Relaxed point defects in Y2HfO5 (Pnma)

Each is one defect in a periodic cell, named by the atoms that it adds and removes. Nearby atoms may have rearranged, and its site needn't be the most stable one. Unless it was free, the lattice is the bulk crystal's, which may come from another functional.

One O vacancy (Hf16O79Y32), loosely relaxed in r2SCAN:
127
Lattice="7.485 -7.4605 0 7.485 7.4605 0 0 0 15.6959" pbc="T T T"
O 8.582 -4.721 0.047
O 1.102 -0.871 0.046
O 8.568 -0.945 0.061
O 8.568 2.812 0.062
O 11.887 -0.951 0.546
O 4.34 -0.86 0.488
O 4.347 2.728 0.479
O 11.89 2.818 0.544
Hf 4.648 -2.757 1.087
Hf 12.145 0.933 1.114
Hf 4.647 4.624 1.087
Hf 4.738 0.934 1.17
Y 8.159 -6.528 1.413
Y 8.209 -2.803 1.388
Y 8.244 0.932 1.395
Y 8.204 4.672 1.388
O 3.03 -2.777 2.405
O 10.519 -2.819 2.407
O 3.054 0.936 2.408
O 10.505 0.934 2.412
O 5.961 -2.769 2.638
O 5.963 4.633 2.637
O 6.031 0.935 2.683
O 13.453 0.934 2.654
O 8.213 -4.656 2.811
O 8.233 -0.95 2.81
O 8.232 2.817 2.808
O 8.214 6.522 2.812
Y 10.177 -4.666 3.771
Y 2.693 -0.928 3.77
Y 10.188 -0.944 3.767
Y 10.185 2.809 3.768
Y 6.426 -4.655 4.064
Y 6.454 -0.944 4.085
Y 13.911 -0.938 4.064
Y 6.453 2.811 4.085
O 4.486 -0.931 5.025
O 11.965 -0.933 5.037
O 4.486 2.797 5.025
O 11.964 2.8 5.036
O 9.731 -2.798 5.19
O 2.242 0.933 5.182
O 9.731 0.932 5.188
O 9.731 4.666 5.19
O 6.78 -6.527 5.417
O 6.782 -2.804 5.429
O 6.778 0.933 5.44
O 6.783 4.671 5.428
Y 4.461 0.934 6.45
Y 4.457 -2.797 6.456
Y 11.942 -2.799 6.456
Y 11.947 0.934 6.457
Hf 8.416 -6.527 6.72
Hf 8.421 -2.798 6.728
Hf 8.42 0.933 6.725
Hf 8.422 4.665 6.728
O 8.168 -4.663 7.331
O 8.167 -0.932 7.33
O 8.165 2.799 7.327
O 8.168 6.53 7.332
O 4.811 -4.659 7.792
O 4.811 -0.932 7.787
O 12.296 -0.936 7.791
O 4.812 2.798 7.787
O 10.159 -2.798 7.904
O 2.673 0.934 7.895
O 10.161 0.934 7.907
O 10.159 4.663 7.905
O 6.791 -6.527 8.35
O 6.802 -2.797 8.372
O 6.801 0.933 8.372
O 6.801 4.664 8.37
Hf 6.555 -4.665 8.975
Hf 6.542 -0.93 8.981
Hf 6.541 2.797 8.98
Hf 6.555 6.532 8.975
Y 3.029 -0.927 9.246
Y 10.513 -0.932 9.244
Y 3.031 2.794 9.245
Y 10.515 2.797 9.244
O 8.192 -4.665 10.266
O 8.188 -0.93 10.267
O 8.187 2.797 10.267
O 8.193 6.53 10.266
O 5.236 -4.67 10.504
O 5.229 -0.941 10.508
O 12.722 -0.924 10.505
O 5.228 2.807 10.508
O 3.007 0.933 10.648
O 3.002 -2.801 10.66
O 10.486 -2.792 10.66
O 10.481 0.933 10.667
Y 8.529 -2.794 11.615
Y 8.52 0.934 11.619
Y 8.53 4.66 11.617
Y 1.069 0.933 11.652
Y 4.788 -2.799 11.926
Y 12.271 0.934 11.925
Y 4.787 4.665 11.923
Y 4.737 0.933 11.988
O 6.746 -6.528 12.88
O 6.749 -2.799 12.879
O 6.733 0.935 12.884
O 6.748 4.665 12.879
O 8.969 -4.639 13.035
O 1.484 -0.954 13.038
O 8.979 -0.932 13.049
O 8.982 2.798 13.047
O 4.457 -0.966 13.29
O 11.943 -0.932 13.29
O 4.454 2.833 13.29
O 11.944 2.796 13.291
Y 6.775 -4.668 14.287
Y 6.794 -0.93 14.286
Y 6.79 2.798 14.288
Y 6.778 6.533 14.288
Hf 2.804 -0.844 14.534
Hf 2.801 2.714 14.534
Hf 10.302 -0.955 14.581
Hf 10.302 2.822 14.58
O 3.066 -2.754 15.158
O 10.545 -2.839 15.165
O 10.544 0.933 15.173
O 6.408 -2.783 15.634
O 13.873 0.932 15.633
O 6.407 4.652 15.633
O 6.448 0.932 15.659

One O vacancy (Hf16O79Y32, charge -2), relaxed in r2SCAN:
127
Lattice="7.485 -7.4605 0 7.485 7.4605 0 0 0 15.6959" pbc="T T T"
O 8.521 -4.585 0.005
O 1.036 -1.013 0.004
O 8.572 -0.874 0.034
O 8.572 2.738 0.034
O 11.993 -0.935 0.495
O 11.993 2.798 0.494
O 4.343 -0.92 0.571
O 4.344 2.783 0.57
Hf 12.23 0.931 1.141
Hf 4.667 -2.793 1.151
Hf 12.151 -2.805 1.151
Hf 4.602 0.932 1.214
Y 8.273 -6.53 1.364
Y 8.177 -2.765 1.396
Y 8.123 0.932 1.431
Y 8.177 4.628 1.396
O 3.007 -2.874 2.39
O 10.491 -2.725 2.39
O 10.557 0.931 2.371
O 2.999 0.931 2.555
O 8.222 -4.612 2.684
O 5.988 -2.753 2.66
O 5.974 0.933 2.672
O 13.551 0.931 2.661
O 5.989 4.615 2.659
O 8.222 6.474 2.685
O 8.207 -0.9 2.835
O 8.208 2.764 2.834
Y 10.215 -0.903 3.765
Y 10.215 2.766 3.764
Y 10.097 -4.576 3.853
Y 2.612 -1.023 3.854
Y 6.406 -0.949 4.096
Y 6.407 2.813 4.094
Y 6.573 -4.712 4.151
Y 14.059 -0.885 4.152
O 12.008 -0.915 5.009
O 12.008 2.778 5.008
O 4.435 -0.861 5.081
O 4.435 2.727 5.08
O 9.788 -2.652 5.185
O 9.757 0.931 5.183
O 9.789 4.514 5.185
O 6.793 0.933 5.397
O 6.703 -2.793 5.47
O 6.704 4.657 5.47
O 6.611 -6.529 5.572
Y 4.434 -2.837 6.418
Y 11.919 -2.76 6.418
Y 11.954 0.932 6.436
Y 4.718 0.933 6.598
Hf 8.361 -6.528 6.677
Hf 8.412 -2.919 6.666
Hf 8.443 0.932 6.699
Hf 8.413 4.783 6.667
O 8.098 -0.97 7.194
O 8.099 2.834 7.194
O 8.306 -4.702 7.626
O 8.306 6.566 7.626
O 2.73 0.933 7.682
O 4.806 -4.648 7.795
O 12.292 -0.949 7.795
O 10.127 -2.749 7.869
O 4.794 -1.003 7.865
O 10.116 0.932 7.933
O 4.795 2.869 7.866
O 10.128 4.613 7.87
O 6.699 0.932 8.245
O 6.721 -6.529 8.34
O 6.83 -2.827 8.385
O 6.832 4.691 8.386
Hf 6.587 -0.956 8.93
Hf 6.589 2.821 8.931
Hf 6.53 -4.676 8.996
Hf 14.016 -0.921 8.997
Y 10.28 -4.671 9.059
Y 2.796 -0.925 9.059
Y 10.524 -0.949 9.253
Y 10.524 2.811 9.253
O 8.275 -0.916 10.192
O 8.278 2.78 10.192
O 8.115 -4.69 10.358
O 8.117 6.554 10.358
O 5.197 -4.647 10.517
O 12.682 -0.951 10.517
O 2.996 0.932 10.54
O 10.483 -2.88 10.624
O 2.999 -2.718 10.623
O 5.456 -0.921 10.591
O 5.459 2.785 10.592
O 10.504 0.93 10.683
Y 8.537 -2.811 11.624
Y 8.532 0.932 11.583
Y 8.538 4.675 11.624
Y 1.085 0.932 11.679
Y 4.813 0.932 11.829
Y 4.794 -2.74 11.891
Y 12.277 0.931 11.94
Y 4.794 4.603 11.892
O 6.749 -6.529 12.896
O 6.747 -2.785 12.886
O 6.76 0.932 12.876
O 6.747 4.649 12.886
O 9.021 -4.653 13.027
O 1.535 -0.943 13.028
O 9 -0.931 13.013
O 9.002 2.795 13.013
O 11.943 -0.967 13.259
O 4.438 -0.879 13.29
O 4.438 2.743 13.29
O 11.944 2.83 13.259
Y 6.721 -4.637 14.327
Y 6.77 -0.903 14.288
Y 6.769 2.767 14.289
Y 6.721 6.5 14.328
Hf 10.286 -4.663 14.6
Hf 2.801 -0.934 14.599
Hf 10.309 -0.927 14.553
Hf 10.31 2.789 14.553
O 10.674 0.931 15.092
O 3.089 -2.81 15.154
O 10.572 -2.788 15.155
O 2.895 0.932 15.306
O 6.39 -2.726 15.633
O 13.949 0.931 15.632
O 6.389 4.589 15.633
O 6.344 0.931 15.661

One O vacancy (Hf16O79Y32, charge -1, atomic moments summing to 0.6 μB), loosely relaxed in r2SCAN:
127
Lattice="7.485 -7.4605 0 7.485 7.4605 0 0 0 15.6959" pbc="T T T"
O 8.585 -4.717 0.045
O 1.102 -0.876 0.044
O 8.564 -0.951 0.063
O 8.563 2.819 0.063
O 4.362 -0.874 0.485
O 4.365 2.741 0.482
O 11.855 -0.948 0.557
O 11.856 2.814 0.556
Hf 4.638 -2.762 1.072
Hf 12.124 -2.832 1.073
Hf 12.142 0.933 1.099
Hf 4.709 0.934 1.153
Y 8.191 -6.527 1.38
Y 8.212 -2.806 1.378
Y 8.23 0.933 1.382
Y 8.209 4.674 1.38
O 3.022 -2.772 2.4
O 10.51 -2.821 2.402
O 3.071 0.934 2.444
O 10.496 0.933 2.412
O 5.948 -2.775 2.637
O 5.95 4.641 2.636
O 6.029 0.934 2.677
O 13.434 0.933 2.657
O 8.214 -4.66 2.809
O 8.229 -0.955 2.81
O 8.229 2.82 2.809
O 8.213 6.527 2.81
Y 10.176 -4.666 3.777
Y 2.69 -0.929 3.778
Y 10.183 -0.94 3.762
Y 10.184 2.806 3.759
Y 6.416 -4.658 4.049
Y 6.442 -0.944 4.073
Y 13.903 -0.934 4.052
Y 6.442 2.811 4.071
O 4.483 -0.934 5.029
O 11.959 -0.925 5.038
O 4.483 2.8 5.028
O 11.958 2.792 5.036
O 9.724 -2.795 5.189
O 2.225 0.934 5.172
O 9.715 0.933 5.18
O 9.723 4.661 5.188
O 6.775 -6.526 5.414
O 6.778 -2.813 5.425
O 6.771 0.934 5.43
O 6.778 4.679 5.425
Y 4.454 -2.807 6.458
Y 11.941 -2.789 6.459
Y 4.48 0.933 6.462
Y 11.96 0.934 6.475
Hf 8.416 -6.527 6.72
Hf 8.414 -2.793 6.729
Hf 8.413 0.933 6.721
Hf 8.414 4.66 6.728
O 8.18 -4.662 7.333
O 8.135 -0.928 7.312
O 8.13 2.795 7.307
O 8.182 6.529 7.334
O 4.824 -4.66 7.801
O 4.805 -0.949 7.781
O 12.307 -0.933 7.801
O 4.805 2.814 7.782
O 10.153 -2.774 7.899
O 2.678 0.934 7.869
O 10.153 0.935 7.906
O 10.151 4.638 7.899
O 6.789 -6.527 8.34
O 6.81 -2.801 8.385
O 6.757 0.933 8.361
O 6.809 4.668 8.385
Hf 6.582 -4.67 8.998
Hf 6.529 -0.933 8.99
Hf 6.529 2.8 8.989
Hf 6.582 6.536 8.998
Y 3.013 -0.93 9.238
Y 3.016 2.796 9.239
Y 10.528 -0.926 9.256
Y 10.532 2.793 9.257
O 8.224 -4.667 10.266
O 8.187 -0.907 10.254
O 8.185 2.773 10.255
O 8.224 6.533 10.267
O 5.252 -4.671 10.515
O 5.217 -0.97 10.51
O 12.739 -0.924 10.515
O 5.216 2.835 10.509
O 3.041 0.932 10.575
O 2.998 -2.817 10.658
O 10.483 -2.776 10.657
O 10.5 0.933 10.681
Y 8.521 -2.788 11.618
Y 8.522 0.934 11.628
Y 8.521 4.655 11.619
Y 1.208 0.935 11.78
Y 4.775 -2.794 11.943
Y 12.303 0.933 11.936
Y 4.776 4.661 11.94
Y 4.691 0.933 12.026
O 6.788 -6.527 12.89
O 6.736 -2.786 12.873
O 6.732 0.934 12.884
O 6.736 4.654 12.873
O 8.98 -0.934 13.041
O 8.981 2.8 13.04
O 8.935 -4.546 13.057
O 1.449 -1.045 13.057
O 4.506 -0.979 13.321
O 11.949 -0.92 13.293
O 4.505 2.847 13.321
O 11.951 2.784 13.295
Y 6.8 -4.654 14.271
Y 6.775 -0.924 14.278
Y 6.773 2.792 14.279
Y 6.801 6.521 14.271
Hf 2.823 -0.771 14.531
Hf 2.822 2.638 14.532
Hf 10.298 -0.965 14.577
Hf 10.298 2.832 14.577
O 10.558 -2.852 15.13
O 3.078 -2.742 15.124
O 10.531 0.933 15.167
O 6.408 -2.798 15.634
O 13.872 0.933 15.635
O 6.408 4.667 15.633
O 6.439 0.933 15.658

One O vacancy (Hf16O79Y32, charge +1, atomic moments summing to 0.5 μB), loosely relaxed in r2SCAN:
127
Lattice="7.485 -7.4605 0 7.485 7.4605 0 0 0 15.6959" pbc="T T T"
O 8.61 -4.762 0.048
O 1.124 -0.833 0.047
O 8.589 -0.969 0.055
O 8.589 2.835 0.056
O 4.276 -0.815 0.501
O 4.279 2.683 0.499
O 11.827 -0.968 0.601
O 11.829 2.835 0.598
Hf 4.644 -2.74 1.093
Hf 12.123 0.934 1.117
Hf 4.644 4.607 1.094
Hf 4.782 0.934 1.245
Y 8.164 -2.797 1.426
Y 8.27 0.932 1.405
Y 8.164 4.664 1.427
Y 8.094 -6.528 1.457
O 2.994 -2.755 2.372
O 10.479 -2.839 2.372
O 3.057 0.933 2.414
O 10.476 0.933 2.406
O 5.943 -2.745 2.637
O 5.945 4.613 2.637
O 6.061 0.933 2.727
O 13.437 0.933 2.656
O 8.188 -4.658 2.813
O 8.221 -0.955 2.808
O 8.221 2.82 2.806
O 8.187 6.524 2.815
Y 10.167 -4.669 3.771
Y 10.183 -0.951 3.76
Y 2.681 -0.926 3.773
Y 10.183 2.817 3.759
Y 6.411 -4.661 4.083
Y 6.465 -0.946 4.13
Y 13.898 -0.932 4.087
Y 6.465 2.812 4.128
O 4.479 -0.936 5.02
O 11.949 -0.935 5.038
O 4.479 2.802 5.019
O 11.948 2.802 5.037
O 9.722 -2.8 5.179
O 2.228 0.933 5.179
O 9.716 0.933 5.178
O 9.721 4.666 5.179
O 6.765 -6.525 5.424
O 6.771 -2.821 5.433
O 6.772 4.686 5.434
O 6.755 0.934 5.468
Y 4.449 0.933 6.441
Y 4.452 -2.798 6.459
Y 11.938 -2.798 6.459
Y 11.93 0.934 6.46
Hf 8.414 -6.527 6.724
Hf 8.422 -2.804 6.726
Hf 8.424 0.933 6.728
Hf 8.423 4.671 6.727
O 8.171 -4.666 7.338
O 8.148 -0.937 7.304
O 8.146 2.803 7.303
O 8.171 6.533 7.338
O 4.81 -4.663 7.795
O 4.817 -0.925 7.787
O 12.295 -0.931 7.794
O 4.817 2.791 7.788
O 10.157 -2.795 7.905
O 2.669 0.934 7.898
O 10.152 0.934 7.913
O 10.156 4.661 7.906
O 6.794 -6.527 8.367
O 6.804 -2.801 8.36
O 6.834 0.933 8.407
O 6.805 4.668 8.361
Hf 6.55 -4.662 8.971
Hf 6.552 -0.937 8.967
Hf 6.552 2.803 8.967
Hf 6.551 6.528 8.971
Y 3.029 -0.93 9.234
Y 10.521 -0.938 9.25
Y 3.029 2.796 9.233
Y 10.522 2.804 9.251
O 8.197 -4.664 10.263
O 8.209 -0.944 10.252
O 8.208 2.81 10.253
O 8.199 6.53 10.262
O 5.248 -4.645 10.519
O 5.254 -0.953 10.512
O 12.734 -0.948 10.519
O 5.253 2.82 10.512
O 3.009 -2.79 10.675
O 10.494 -2.802 10.675
O 3.018 0.933 10.651
O 10.503 0.933 10.665
Y 8.528 -2.797 11.601
Y 1.061 0.934 11.601
Y 8.536 0.933 11.587
Y 8.528 4.663 11.602
Y 4.788 -2.787 11.939
Y 4.81 0.934 11.906
Y 12.292 0.933 11.916
Y 4.789 4.655 11.938
O 6.771 -6.527 12.883
O 6.754 -2.786 12.889
O 6.773 0.934 12.883
O 6.755 4.653 12.889
O 8.984 -4.655 13.034
O 1.496 -0.939 13.035
O 8.995 -0.922 13.035
O 8.997 2.788 13.034
O 4.461 -0.866 13.298
O 11.976 -0.913 13.303
O 4.462 2.735 13.297
O 11.976 2.78 13.304
Y 6.781 -4.668 14.271
Y 6.824 -0.918 14.273
Y 6.823 2.786 14.273
Y 6.781 6.536 14.271
Hf 2.807 -0.889 14.542
Hf 2.808 2.755 14.542
Hf 10.308 -0.94 14.561
Hf 10.308 2.806 14.561
O 10.613 -2.847 15.042
O 3.129 -2.747 15.04
O 10.562 0.933 15.165
O 6.391 -2.777 15.634
O 13.846 0.933 15.637
O 6.391 4.645 15.634
O 6.447 0.933 15.679
